Relaxed point defects in CdHgTeSe (I212121)

Each is one defect in a periodic cell, named by the atoms that it adds and removes. Nearby atoms may have rearranged, and its site needn't be the most stable one. Unless it was free, the lattice is the bulk crystal's, which may come from another functional.

One Se vacancy (Cd12Hg12Se11Te12, charge +2), relaxed in r2SCAN+rVV10:
47
Lattice="9.4955 3.1615 6.3064 9.4955 -3.1615 -6.3064 0 12.6462 0" pbc="T T T"
Te 9.506 -1.545 -4.663
Te 9.501 4.762 -4.666
Cd 7.716 -0.019 -3.185
Cd 4.904 3.171 -3.185
Cd 11.239 3.162 -3.159
Cd 14.002 6.347 -3.186
Cd 11.206 9.515 -3.153
Cd 7.739 6.316 -3.146
Te 9.431 1.598 -1.655
Te 3.173 1.58 -1.639
Te 15.797 1.554 -1.627
Se 12.667 4.729 -1.588
Se 6.283 4.77 -1.588
Te 9.565 7.843 -1.619
Te 15.819 7.795 -1.584
Te 3.234 7.961 -1.571
Se 12.786 10.993 -1.642
Se 6.208 11.116 -1.633
Hg 11.482 0.241 -0.474
Hg 7.524 9.231 -0.45
Hg 7.945 3.372 -0.066
Hg 1.63 3.204 0.02
Hg 14.274 3.269 -0.022
Hg 11.115 6.154 0.028
Hg 1.561 9.533 0.018
Hg 14.373 9.581 0.041
Hg 4.636 12.538 0.04
Hg 17.444 12.653 0.017
Hg 4.793 6.247 0.094
Hg 17.451 6.233 0.113
Te 6.375 1.577 1.463
Te 12.676 7.923 1.545
Te 12.627 1.62 1.593
Se 3.16 4.749 1.572
Se 15.809 4.738 1.574
Se 9.486 4.754 1.575
Se 3.094 11.071 1.581
Se 15.888 11.097 1.567
Te 6.356 7.948 1.684
Cd 4.645 3.135 3.031
Cd 14.378 12.649 3.035
Cd 10.891 3.197 3.143
Cd 8.066 6.275 3.166
Cd 11.301 9.076 3.619
Cd 7.659 13.049 3.579
Se 9.422 7.827 4.815
Se 9.548 14.288 4.789

One Se vacancy (Cd12Hg12Se11Te12, charge -2), relaxed in r2SCAN+rVV10:
47
Lattice="9.4955 3.1615 6.3064 9.4955 -3.1615 -6.3064 0 12.6462 0" pbc="T T T"
Te 9.512 4.687 -4.761
Te 9.511 -1.501 -4.671
Cd 7.666 0.114 -3.179
Cd 11.273 3.126 -3.177
Cd 7.729 6.266 -3.226
Cd 14.213 6.314 -3.154
Cd 11.29 9.48 -3.163
Te 9.506 7.835 -1.702
Se 6.334 11.023 -1.685
Te 3.168 1.541 -1.579
Te 9.548 1.524 -1.615
Te 15.851 1.592 -1.647
Se 6.321 4.708 -1.577
Se 12.681 4.762 -1.6
Te 3.188 7.847 -1.582
Te 15.811 7.996 -1.556
Se 12.558 11.172 -1.576
Hg 8.473 10.015 -0.081
Hg 14.075 3.063 -0.018
Hg 7.937 3.166 -0.018
Hg 1.633 3.352 0.008
Hg 17.279 6.16 0.004
Hg 11.137 6.32 0.04
Hg 1.663 9.629 -0.009
Hg 14.058 9.592 -0.029
Hg 4.943 12.578 -0.017
Hg 17.445 12.578 0.048
Hg 4.955 6.393 0.07
Hg 10.357 11.952 0.28
Te 12.371 1.302 1.435
Te 6.626 8.177 1.488
Se 15.781 11.059 1.548
Se 9.517 4.738 1.578
Se 15.59 4.744 1.558
Se 3.347 4.75 1.585
Se 3.264 11.086 1.571
Te 6.611 1.365 1.738
Te 12.382 8.172 1.772
Cd 4.713 2.998 3.126
Cd 10.945 3.08 3.13
Cd 8.116 6.402 3.129
Cd 14.214 6.445 3.136
Cd 10.418 10.068 3.133
Cd 14.287 12.663 3.089
Cd 8.59 12.151 3.171
Se 9.517 7.984 4.736
Se 9.477 14.214 4.754

One Se vacancy (Cd12Hg12Se11Te12, charge -1, atomic moments summing to 0.6 μB), relaxed in r2SCAN+rVV10:
47
Lattice="9.4955 3.1615 6.3064 9.4955 -3.1615 -6.3064 0 12.6462 0" pbc="T T T"
Te 9.523 -1.507 -4.686
Te 9.525 4.674 -4.638
Cd 4.879 3.224 -3.219
Cd 14.127 6.28 -3.21
Cd 7.741 6.359 -3.207
Cd 14.062 -0.083 -3.122
Cd 7.8 0.168 -3.122
Cd 11.361 9.579 -3.149
Cd 11.212 3.022 -3.022
Te 3.189 1.594 -1.657
Te 15.831 1.605 -1.658
Te 9.57 7.898 -1.715
Te 15.872 7.918 -1.657
Se 6.346 11.085 -1.697
Se 12.71 4.711 -1.596
Se 6.336 4.761 -1.61
Te 3.224 7.952 -1.616
Se 12.469 11.268 -1.475
Te 9.668 1.311 -1.387
Hg 8.055 3.224 -0.231
Hg 14.222 9.768 -0.247
Hg 8.249 9.859 -0.081
Hg 4.821 12.529 -0.058
Hg 1.616 3.288 -0.033
Hg 11.084 6.202 -0.047
Hg 17.405 6.233 0.025
Hg 17.434 12.637 0.013
Hg 14.133 3.078 0.09
Hg 4.825 6.278 0.06
Hg 1.586 9.544 0.052
Hg 9.983 11.716 1.262
Te 12.398 1.318 1.38
Te 6.383 1.62 1.54
Se 9.504 4.725 1.545
Se 15.761 4.734 1.526
Te 12.675 8.007 1.477
Te 6.477 8.063 1.469
Se 15.812 11.094 1.522
Se 3.205 4.756 1.578
Se 3.206 11.089 1.557
Cd 11.039 3.112 3.038
Cd 14.335 12.781 2.996
Cd 8.05 6.352 3.057
Cd 11.028 9.49 3.192
Cd 8.086 12.797 3.228
Se 9.485 7.948 4.652
Se 9.579 14.298 4.775

One Te vacancy (Cd12Hg12Se12Te11, charge +2), relaxed in r2SCAN+rVV10:
47
Lattice="9.4955 3.1615 6.3064 9.4955 -3.1615 -6.3064 0 12.6462 0" pbc="T T T"
Te 9.495 4.762 -4.689
Cd 14.145 0.007 -3.168
Cd 4.864 3.148 -3.186
Cd 11.225 3.19 -3.169
Cd 7.73 6.282 -3.152
Cd 14.088 6.303 -3.186
Cd 4.836 9.527 -3.161
Cd 7.413 0.313 -2.856
Cd 11.572 9.189 -2.837
Te 3.172 1.496 -1.596
Te 9.558 1.525 -1.639
Te 15.833 1.65 -1.586
Se 6.301 4.711 -1.597
Se 12.651 4.755 -1.602
Te 3.186 7.871 -1.611
Te 9.443 7.935 -1.641
Te 15.806 7.903 -1.626
Se 6.33 11.01 -1.564
Se 12.701 11.12 -1.558
Hg 1.955 3.611 -0.36
Hg 17.049 12.174 -0.348
Hg 7.952 3.252 -0.082
Hg 14.151 3.258 0.014
Hg 4.806 6.241 0.009
Hg 11.092 6.266 -0.041
Hg 17.412 6.313 0.009
Hg 1.611 9.506 -0.005
Hg 14.252 9.55 0.029
Hg 7.949 9.583 0.063
Hg 11.074 12.512 0.061
Hg 4.85 12.561 0.066
Se 9.49 4.765 1.499
Se 15.8 4.76 1.51
Se 3.181 11.06 1.526
Te 6.397 1.617 1.607
Te 12.607 1.605 1.62
Se 3.195 4.763 1.611
Te 6.354 7.904 1.617
Te 12.63 7.916 1.61
Se 9.494 11.066 1.607
Se 15.79 11.07 1.638
Cd 10.843 3.214 3.108
Cd 8.11 6.302 3.106
Cd 10.9 9.485 3.171
Cd 8.077 12.64 3.168
Se 9.449 7.906 4.743
Se 9.544 14.211 4.73

One Te vacancy (Cd12Hg12Se12Te11, charge -2), relaxed in r2SCAN+rVV10:
47
Lattice="9.4955 3.1615 6.3064 9.4955 -3.1615 -6.3064 0 12.6462 0" pbc="T T T"
Hg 9.086 9.516 -5.289
Hg 9.899 -0.081 -5.128
Te 9.513 4.768 -4.753
Cd 11.182 9.354 -3.391
Cd 7.784 0.197 -3.286
Cd 7.621 6.298 -3.265
Cd 11.283 3.152 -3.219
Cd 14.102 6.328 -3.235
Cd 14.21 0.16 -3.1
Cd 4.708 3.076 -3.051
Se 12.573 11.039 -1.809
Se 6.447 11.073 -1.782
Te 9.501 7.808 -1.688
Te 3.183 7.873 -1.666
Te 15.82 7.938 -1.673
Te 9.502 1.648 -1.571
Se 6.27 4.717 -1.609
Se 12.685 4.759 -1.617
Te 16.121 1.361 -1.382
Te 2.877 1.755 -1.367
Hg 4.774 0.015 -0.343
Hg 14.387 3.172 -0.234
Hg 1.53 9.639 -0.199
Hg 17.455 6.219 -0.108
Hg 7.941 9.531 -0.083
Hg 14.269 9.723 -0.092
Hg 11.141 12.509 -0.061
Hg 7.885 3.32 0.058
Hg 4.62 6.118 0.061
Hg 11.118 6.229 0.055
Se 3.268 11.039 1.389
Se 15.935 11.161 1.414
Te 12.696 1.611 1.522
Se 15.7 4.844 1.52
Te 6.335 7.851 1.542
Se 9.492 11.048 1.512
Te 6.278 1.565 1.557
Se 3.073 4.592 1.563
Se 9.512 4.766 1.615
Te 12.701 7.978 1.559
Cd 14.424 12.586 3.026
Cd 10.847 9.426 3.149
Cd 8.111 12.697 3.09
Cd 11.011 3.163 3.199
Cd 8.02 6.316 3.257
Se 9.402 14.325 4.684
Se 9.568 7.82 4.782

One Te vacancy (Cd12Hg12Se12Te11, charge -1, atomic moments summing to 0.7 μB), relaxed in r2SCAN+rVV10:
47
Lattice="9.4955 3.1615 6.3064 9.4955 -3.1615 -6.3064 0 12.6462 0" pbc="T T T"
Hg 10.117 -0.27 -5.369
Hg 8.856 9.661 -5.363
Te 9.503 4.762 -4.747
Cd 11.177 9.388 -3.358
Cd 7.867 0.133 -3.344
Cd 11.288 3.158 -3.226
Cd 7.649 6.289 -3.226
Cd 14.068 6.365 -3.249
Cd 4.918 9.472 -3.237
Cd 14.166 0.126 -3.123
Cd 4.772 3.045 -3.09
Se 12.581 11.037 -1.764
Se 6.45 11.111 -1.768
Te 3.179 7.877 -1.65
Te 9.471 7.889 -1.691
Te 15.817 7.937 -1.668
Te 9.548 1.571 -1.619
Se 6.281 4.696 -1.608
Se 12.674 4.772 -1.628
Te 16.071 1.352 -1.412
Te 2.897 1.779 -1.393
Hg 4.783 0.056 -0.319
Hg 14.34 3.156 -0.248
Hg 1.521 9.627 -0.174
Hg 17.441 6.229 -0.107
Hg 14.313 9.733 -0.072
Hg 7.924 3.27 0.01
Hg 4.628 6.103 0.038
Hg 11.124 6.267 0.025
Hg 7.897 9.586 -0.04
Hg 11.138 12.476 0.009
Se 3.221 11.101 1.387
Te 12.671 1.625 1.549
Se 3.032 4.574 1.539
Se 15.753 4.765 1.5
Se 15.958 11.191 1.481
Te 6.311 1.573 1.565
Se 9.509 4.777 1.568
Te 6.303 7.857 1.552
Te 12.733 7.974 1.567
Se 9.493 11.028 1.589
Cd 8.12 12.722 3.145
Cd 10.982 3.197 3.204
Cd 7.995 6.287 3.23
Cd 10.878 9.379 3.197
Se 9.537 7.759 4.828
Se 9.407 14.378 4.76

One Cd vacancy (Cd11Hg12Se12Te12, charge -2), relaxed in r2SCAN+rVV10:
47
Lattice="9.4955 3.1615 6.3064 9.4955 -3.1615 -6.3064 0 12.6462 0" pbc="T T T"
Te 9.499 4.773 -4.716
Te 9.696 -1.758 -4.44
Cd 7.81 -0.068 -3.258
Cd 4.866 3.169 -3.156
Cd 11.216 3.162 -3.157
Cd 13.996 6.413 -3.233
Cd 4.928 9.485 -3.16
Cd 14 -0.085 -3.076
Cd 7.824 6.392 -3.057
Te 9.702 8.081 -1.868
Se 12.486 10.896 -1.737
Te 9.499 1.543 -1.603
Te 15.827 1.53 -1.599
Te 3.183 1.568 -1.561
Se 6.336 4.746 -1.585
Se 12.647 4.768 -1.595
Te 3.157 7.883 -1.624
Te 15.79 7.91 -1.599
Se 6.348 11.07 -1.578
Hg 10.95 6.353 -0.113
Hg 8.037 9.445 -0.144
Hg 14.186 9.769 -0.091
Hg 11.216 12.462 -0.065
Hg 7.925 3.227 0.004
Hg 14.243 3.266 -0.037
Hg 4.758 6.226 0.033
Hg 17.422 6.248 -0.017
Hg 1.47 3.127 0.123
Hg 1.73 9.656 0.055
Hg 4.682 12.372 0.093
Hg 17.542 12.686 0.122
Te 12.679 7.921 1.55
Se 9.481 11.067 1.549
Te 6.295 1.575 1.598
Te 12.648 1.595 1.61
Se 3.16 4.721 1.59
Se 15.824 4.744 1.578
Se 9.5 4.772 1.563
Te 6.334 7.963 1.596
Se 15.854 11.063 1.573
Se 2.983 11.233 1.73
Cd 10.898 9.458 3.109
Cd 10.903 3.184 3.19
Cd 8.038 6.325 3.152
Cd 8.057 12.642 3.151
Se 9.507 7.868 4.741
Se 9.487 14.218 4.748

One interstitial Se atom (Cd12Hg12Se13Te12, charge -2), loosely relaxed in r2SCAN+rVV10:
49
Lattice="9.4955 3.1615 6.3064 9.4955 -3.1615 -6.3064 0 12.6462 0" pbc="T T T"
Te 9.075 4.755 -5.073
Te 9.43 -1.565 -4.586
Se 6.862 1.512 -4.158
Cd 10.523 2.995 -3.501
Cd 5.027 3.069 -3.197
Cd 7.764 6.411 -3.193
Cd 14.01 0.053 -3.134
Cd 4.846 9.379 -3.074
Cd 11.197 9.487 -3.118
Cd 13.796 6.02 -2.992
Cd 7.649 -0.379 -2.647
Se 12.005 4.375 -1.906
Se 6.3 4.86 -1.633
Se 12.696 11.034 -1.57
Te 15.785 1.545 -1.511
Te 3.193 1.677 -1.515
Te 3.087 7.833 -1.543
Te 9.447 7.943 -1.54
Te 9.463 1.404 -1.443
Se 6.121 10.784 -1.216
Hg 17.128 6.401 -0.704
Se 14.647 5.727 -0.491
Hg 8.029 3.461 -0.172
Hg 11.245 6.162 -0.173
Hg 14.461 9.426 -0.124
Hg 11.377 0.042 0.002
Hg 17.481 12.547 -0.013
Hg 1.513 3.28 0.092
Hg 4.765 6.244 0.077
Hg 1.586 9.526 0.163
Hg 4.716 12.63 0.19
Hg 8.018 9.557 0.283
Hg 14.66 3.329 0.415
Te 6.348 1.888 1.467
Se 15.787 11.111 1.546
Se 3.053 4.819 1.625
Se 9.54 4.836 1.566
Te 12.724 7.888 1.558
Se 9.644 11.204 1.584
Te 12.815 1.693 1.718
Te 6.29 7.883 1.748
Se 3.141 11.013 1.683
Cd 8.307 13.081 2.955
Cd 11.003 3.326 3.139
Cd 10.957 9.433 3.066
Cd 8.031 6.235 3.226
Te 6.276 11.569 3.981
Se 9.505 7.899 4.672
Se 9.692 14.354 4.759

One interstitial Te atom (Cd12Hg12Se12Te13, charge -2), loosely relaxed in r2SCAN+rVV10:
49
Lattice="9.4955 3.1615 6.3064 9.4955 -3.1615 -6.3064 0 12.6462 0" pbc="T T T"
Te 9.107 4.726 -5.067
Te 9.423 -1.545 -4.6
Se 6.872 1.444 -4.113
Cd 10.559 2.908 -3.519
Cd 5.046 3.07 -3.24
Cd 13.724 6.135 -3.155
Cd 7.816 6.411 -3.204
Cd 14.037 0.034 -3.144
Cd 11.189 9.526 -3.126
Cd 4.878 9.329 -3.035
Cd 7.697 -0.408 -2.575
Se 11.785 4.651 -2.061
Se 6.332 4.853 -1.673
Te 3.196 1.724 -1.553
Se 12.722 11.022 -1.579
Te 15.827 1.475 -1.503
Te 3.113 7.811 -1.501
Te 9.408 8.024 -1.549
Te 9.515 1.399 -1.417
Se 6.121 10.768 -1.19
Hg 17.124 6.425 -0.653
Te 14.556 5.599 -0.526
Hg 8.047 3.461 -0.205
Hg 11.151 6.279 -0.097
Hg 14.476 9.41 -0.124
Hg 17.526 12.492 0.009
Hg 11.387 12.606 0.018
Hg 1.498 3.293 0.075
Hg 4.819 6.205 0.063
Hg 4.752 12.69 0.101
Hg 1.592 9.515 0.168
Hg 7.988 9.536 0.353
Hg 14.688 3.12 0.529
Te 6.373 1.899 1.44
Se 3.091 4.786 1.61
Se 9.518 4.849 1.571
Te 12.715 7.957 1.596
Se 3.108 11.13 1.583
Se 15.803 11.091 1.551
Se 9.617 11.21 1.603
Te 12.765 1.599 1.797
Te 6.267 7.856 1.776
Cd 8.304 13.106 2.967
Cd 11.005 3.36 3.136
Cd 10.95 9.481 3.102
Cd 8.032 6.241 3.273
Te 6.262 11.585 3.957
Se 9.513 7.915 4.671
Se 9.728 14.35 4.748

One interstitial Hg atom (Cd12Hg13Se12Te12, charge +2), relaxed in r2SCAN+rVV10:
49
Lattice="9.4955 3.1615 6.3064 9.4955 -3.1615 -6.3064 0 12.6462 0" pbc="T T T"
Te 9.58 4.824 -4.835
Te 9.515 -1.547 -4.69
Cd 4.769 3.172 -3.151
Hg 7.96 3.163 -3.152
Cd 11.264 3.161 -3.159
Cd 14.108 6.284 -3.166
Cd 7.755 6.399 -3.182
Cd 4.928 9.481 -3.155
Cd 11.194 9.484 -3.156
Cd 7.745 -0.07 -3.13
Cd 14.108 0.035 -3.145
Te 3.181 7.839 -1.665
Te 3.161 1.519 -1.603
Te 15.895 1.537 -1.604
Se 6.289 4.781 -1.566
Se 12.628 4.776 -1.589
Te 9.524 7.866 -1.615
Te 15.789 7.922 -1.63
Se 6.289 11.068 -1.561
Se 12.659 11.072 -1.625
Te 9.583 1.493 -1.482
Hg 1.854 9.822 -0.291
Hg 14.135 3.125 -0.205
Hg 17.382 6.217 -0.151
Hg 7.935 9.574 -0.122
Hg 1.61 3.213 -0.049
Hg 11.114 6.258 0.044
Hg 14.229 9.598 -0.044
Hg 4.731 12.526 0.042
Hg 7.897 3.256 0.149
Hg 17.431 12.554 0.112
Hg 4.637 6.351 0.207
Hg 11.347 12.3 0.285
Te 6.293 1.559 1.625
Se 3.128 4.699 1.583
Se 15.772 4.708 1.567
Se 9.507 4.779 1.57
Te 6.399 7.946 1.595
Te 12.648 7.968 1.598
Se 9.437 11.046 1.567
Se 3.16 11.054 1.621
Se 15.787 11.059 1.554
Te 12.673 1.638 1.661
Cd 8.067 6.322 3.15
Cd 10.839 9.462 3.14
Cd 10.847 3.184 3.165
Cd 8.063 12.646 3.152
Se 9.503 7.863 4.735
Se 9.441 14.244 4.735

One interstitial Cd atom (Cd13Hg12Se12Te12, charge +2), relaxed in r2SCAN+rVV10:
49
Lattice="9.4955 3.1615 6.3064 9.4955 -3.1615 -6.3064 0 12.6462 0" pbc="T T T"
Te 9.578 4.824 -4.807
Te 9.513 -1.547 -4.687
Cd 7.917 3.164 -3.154
Cd 11.261 3.159 -3.157
Cd 14.103 6.282 -3.171
Cd 7.75 6.413 -3.197
Cd 4.928 9.481 -3.155
Cd 11.195 9.484 -3.155
Cd 7.742 -0.084 -3.117
Cd 14.103 0.037 -3.139
Te 3.186 7.828 -1.676
Te 3.141 1.507 -1.585
Te 15.898 1.534 -1.599
Se 6.307 4.752 -1.608
Se 12.635 4.77 -1.586
Te 9.519 7.867 -1.618
Te 15.799 7.905 -1.633
Se 12.663 11.066 -1.622
Te 9.578 1.496 -1.507
Se 6.287 11.059 -1.55
Hg 1.863 9.803 -0.283
Hg 14.14 3.117 -0.204
Hg 17.407 6.24 -0.123
Hg 7.95 9.579 -0.113
Hg 14.243 9.586 -0.053
Hg 1.603 3.224 -0.041
Hg 11.103 6.247 0.036
Hg 7.916 3.239 0.12
Hg 4.747 12.535 0.053
Hg 17.447 12.55 0.104
Hg 4.64 6.364 0.206
Hg 11.357 12.321 0.275
Se 15.784 11.069 1.543
Te 6.302 1.578 1.628
Se 3.136 4.706 1.581
Se 15.794 4.739 1.607
Se 9.497 4.774 1.567
Te 6.403 7.949 1.593
Te 12.63 7.974 1.582
Se 3.164 11.058 1.618
Se 9.445 11.063 1.562
Te 12.679 1.649 1.671
Cd 10.825 9.463 3.135
Cd 10.834 3.181 3.166
Cd 8.064 6.321 3.151
Cd 14.209 6.33 3.157
Cd 8.057 12.646 3.152
Se 9.494 7.867 4.737
Se 9.449 14.228 4.738

Te in place of one Cd atom (Cd11Hg12Se12Te13, charge +2), relaxed in r2SCAN+rVV10:
48
Lattice="9.4955 3.1615 6.3064 9.4955 -3.1615 -6.3064 0 12.6462 0" pbc="T T T"
Te 9.427 -1.569 -4.773
Te 9.5 4.751 -4.691
Cd 14.094 0.021 -3.162
Cd 4.926 3.168 -3.155
Cd 11.225 3.157 -3.161
Cd 7.715 6.302 -3.217
Cd 14.092 6.29 -3.155
Cd 4.865 9.476 -3.156
Te 11.257 9.487 -3.158
Cd 7.694 0.035 -3.087
Te 3.157 1.567 -1.648
Te 9.497 1.574 -1.621
Te 15.836 1.584 -1.602
Se 12.669 4.72 -1.603
Se 6.349 4.752 -1.584
Te 3.188 7.848 -1.627
Te 15.822 7.881 -1.632
Se 6.301 11.043 -1.587
Te 9.444 7.903 -1.528
Se 12.673 11.153 -1.449
Hg 4.806 -0.005 -0.058
Hg 1.698 3.306 -0.063
Hg 1.514 9.467 -0.128
Hg 17.343 12.431 -0.098
Hg 7.914 3.244 -0.022
Hg 14.269 3.276 -0.001
Hg 4.77 6.204 0.002
Hg 17.413 6.247 0.014
Hg 11.207 6.154 0.066
Hg 14.31 9.483 0.051
Hg 7.852 9.718 0.098
Hg 11.012 12.67 0.117
Se 3.18 10.97 1.444
Se 9.468 4.774 1.531
Te 6.329 1.596 1.62
Te 12.687 1.631 1.626
Se 15.839 4.744 1.576
Se 3.172 4.752 1.593
Te 6.346 7.901 1.589
Te 12.651 7.918 1.639
Se 9.514 11.069 1.626
Se 15.803 11.081 1.58
Cd 10.884 3.19 3.101
Cd 8.073 6.325 3.151
Cd 10.883 9.448 3.204
Cd 8.05 12.645 3.153
Se 9.505 14.228 4.681
Se 9.468 7.868 4.774

Hg in place of one Se atom (Cd12Hg13Se11Te12, charge -2), loosely relaxed in r2SCAN+rVV10:
48
Lattice="9.4955 3.1615 6.3064 9.4955 -3.1615 -6.3064 0 12.6462 0" pbc="T T T"
Te 9.459 4.743 -4.776
Te 9.509 -1.662 -4.411
Cd 7.647 6.315 -3.258
Cd 7.641 0.146 -3.156
Cd 11.247 3.245 -3.175
Cd 13.948 -0.058 -3.063
Cd 11.431 9.303 -3.063
Se 6.361 10.944 -1.754
Te 9.523 1.616 -1.67
Te 15.83 1.567 -1.688
Se 12.795 4.762 -1.661
Te 9.528 7.7 -1.729
Te 15.883 8.011 -1.687
Te 3.231 1.57 -1.629
Se 6.228 4.796 -1.623
Te 3.158 7.909 -1.647
Se 12.381 11.21 -1.496
Hg 9.1 10.411 -0.566
Hg 14.189 9.795 -0.257
Hg 7.907 3.273 -0.157
Hg 17.493 6.214 -0.168
Hg 4.956 12.471 -0.159
Hg 14.214 3.132 0.029
Hg 11.088 6.116 -0.045
Hg 1.601 9.593 0.014
Hg 17.421 0.094 0.092
Hg 4.831 6.395 0.12
Hg 1.724 2.972 0.298
Hg 9.774 12.715 0.981
Te 12.428 1.469 1.327
Te 6.631 8.131 1.329
Se 15.789 4.794 1.438
Te 12.681 7.937 1.456
Se 3.313 11.047 1.499
Se 15.759 11.112 1.499
Te 6.224 1.688 1.555
Se 9.486 4.691 1.565
Se 3.208 4.801 1.584
Hg 8.932 10.144 2.425
Cd 8.006 6.378 3.018
Cd 4.789 9.408 3.023
Cd 14.241 12.77 2.957
Cd 11.032 3.137 3.089
Cd 14.38 6.356 3.056
Cd 8.145 12.965 3.18
Cd 11.172 8.983 3.556
Se 9.563 14.412 4.86
Se 9.504 7.496 4.953

Hg in place of one Se atom (Cd12Hg13Se11Te12, charge -1, atomic moments summing to 0.6 μB), relaxed in r2SCAN+rVV10:
48
Lattice="9.4955 3.1615 6.3064 9.4955 -3.1615 -6.3064 0 12.6462 0" pbc="T T T"
Te 9.462 4.767 -4.744
Te 9.514 -1.651 -4.523
Cd 7.701 0.163 -3.239
Cd 4.927 3.188 -3.232
Cd 11.255 3.219 -3.199
Cd 7.693 6.376 -3.218
Cd 14.03 -0.102 -3.094
Cd 11.424 9.395 -3.112
Se 6.328 11.038 -1.793
Te 9.538 1.607 -1.69
Te 15.816 1.575 -1.669
Te 9.559 7.812 -1.68
Te 15.865 8.044 -1.669
Te 3.242 1.585 -1.631
Se 6.274 4.815 -1.626
Se 12.713 4.789 -1.641
Te 3.206 7.935 -1.589
Se 12.423 11.224 -1.507
Hg 8.632 10.216 -0.456
Hg 7.967 3.322 -0.188
Hg 14.171 9.78 -0.203
Hg 17.426 6.255 -0.106
Hg 4.902 12.489 -0.107
Hg 17.438 0.029 0.017
Hg 14.114 3.121 -0.024
Hg 11.096 6.182 0.032
Hg 1.59 9.607 0.025
Hg 4.859 6.357 0.108
Hg 1.742 3.05 0.248
Hg 10.038 12.365 0.648
Te 12.382 1.413 1.385
Se 15.735 4.761 1.416
Te 6.603 8.129 1.392
Te 6.34 1.655 1.515
Te 12.698 7.966 1.518
Se 3.293 11.048 1.521
Se 15.79 11.111 1.499
Se 9.476 4.732 1.58
Se 3.258 4.781 1.602
Hg 8.829 10.106 2.563
Cd 14.262 12.712 2.964
Cd 11.023 3.178 3.095
Cd 8.025 6.389 3.09
Cd 4.757 9.431 3.081
Cd 8.2 12.888 3.075
Cd 11.193 9.065 3.583
Se 9.567 14.34 4.769
Se 9.51 7.599 4.971

Hg in place of one Te atom (Cd12Hg13Se12Te11, charge -2), loosely relaxed in r2SCAN+rVV10:
48
Lattice="9.4955 3.1615 6.3064 9.4955 -3.1615 -6.3064 0 12.6462 0" pbc="T T T"
Hg 8.975 9.036 -5.325
Te 9.515 4.79 -4.731
Hg 9.465 -1.02 -4.147
Cd 10.99 9.277 -3.274
Cd 4.914 9.431 -3.264
Cd 4.883 3.128 -3.191
Cd 11.276 3.143 -3.24
Cd 7.599 6.273 -3.221
Cd 14.099 6.305 -3.157
Cd 14.288 0.159 -2.981
Cd 7.433 0.154 -2.901
Se 12.52 11.04 -1.874
Te 3.12 1.584 -1.687
Te 3.185 7.851 -1.681
Te 9.432 1.714 -1.609
Se 6.233 4.744 -1.569
Se 12.661 4.723 -1.577
Te 15.806 7.939 -1.636
Te 9.426 7.715 -1.55
Se 6.153 11.006 -1.497
Te 16.217 1.314 -1.256
Hg 14.417 3.152 -0.318
Hg 11.149 -0.039 -0.182
Hg 1.543 9.579 -0.235
Hg 14.155 9.721 -0.169
Hg 7.942 9.594 -0.096
Hg 1.224 3.153 0.014
Hg 7.897 3.358 0.042
Hg 17.453 6.242 -0.026
Hg 4.597 12.627 0.034
Hg 11.131 6.163 0.13
Hg 4.721 6.284 0.126
Se 15.829 11.064 1.437
Se 9.502 11.161 1.397
Te 12.734 1.583 1.456
Se 15.792 4.757 1.489
Te 12.711 7.97 1.538
Se 3.122 10.96 1.546
Te 6.286 1.619 1.59
Te 6.397 7.923 1.636
Se 3.279 4.695 1.651
Se 9.494 4.743 1.672
Cd 10.884 9.567 2.981
Cd 10.981 3.042 3.1
Cd 8.05 12.637 3.054
Cd 7.966 6.236 3.279
Se 9.424 8.065 4.512
Se 9.402 14.247 4.62

Hg in place of one Te atom (Cd12Hg13Se12Te11, charge -1, atomic moments summing to 0.6 μB), loosely relaxed in r2SCAN+rVV10:
48
Lattice="9.4955 3.1615 6.3064 9.4955 -3.1615 -6.3064 0 12.6462 0" pbc="T T T"
Hg 8.895 9.108 -5.241
Te 9.504 4.808 -4.73
Hg 9.549 -0.817 -4.451
Cd 11.005 9.298 -3.349
Cd 4.825 3.128 -3.185
Cd 11.204 3.154 -3.208
Cd 7.58 6.269 -3.21
Cd 14.058 6.29 -3.166
Cd 14.26 0.099 -2.975
Cd 7.478 0.199 -2.987
Se 12.489 11.021 -1.868
Te 3.167 7.855 -1.673
Te 3.104 1.523 -1.64
Te 9.453 1.631 -1.58
Se 6.247 4.691 -1.572
Se 12.627 4.721 -1.577
Te 9.44 7.739 -1.592
Te 15.792 7.904 -1.648
Se 6.263 10.993 -1.597
Te 16.174 1.282 -1.249
Hg 14.354 3.112 -0.36
Hg 1.525 9.604 -0.252
Hg 14.173 9.699 -0.187
Hg 1.635 3.429 -0.08
Hg 7.95 9.554 -0.063
Hg 11.16 12.527 -0.089
Hg 7.916 3.316 0.048
Hg 4.796 6.316 0.04
Hg 4.722 12.561 0.004
Hg 11.113 6.192 0.119
Hg 17.386 6.278 0.058
Se 15.809 11.054 1.444
Te 12.697 1.598 1.486
Se 15.705 4.738 1.483
Te 12.688 7.982 1.545
Se 3.145 10.968 1.497
Se 9.484 11.111 1.476
Te 6.291 1.602 1.597
Se 3.325 4.788 1.685
Se 9.482 4.75 1.656
Te 6.401 7.906 1.666
Cd 14.382 12.589 3.029
Cd 10.898 3.027 3.111
Cd 10.859 9.502 3.056
Cd 8.052 12.643 3.102
Cd 7.956 6.196 3.304
Se 9.406 7.996 4.65
Se 9.343 14.281 4.69
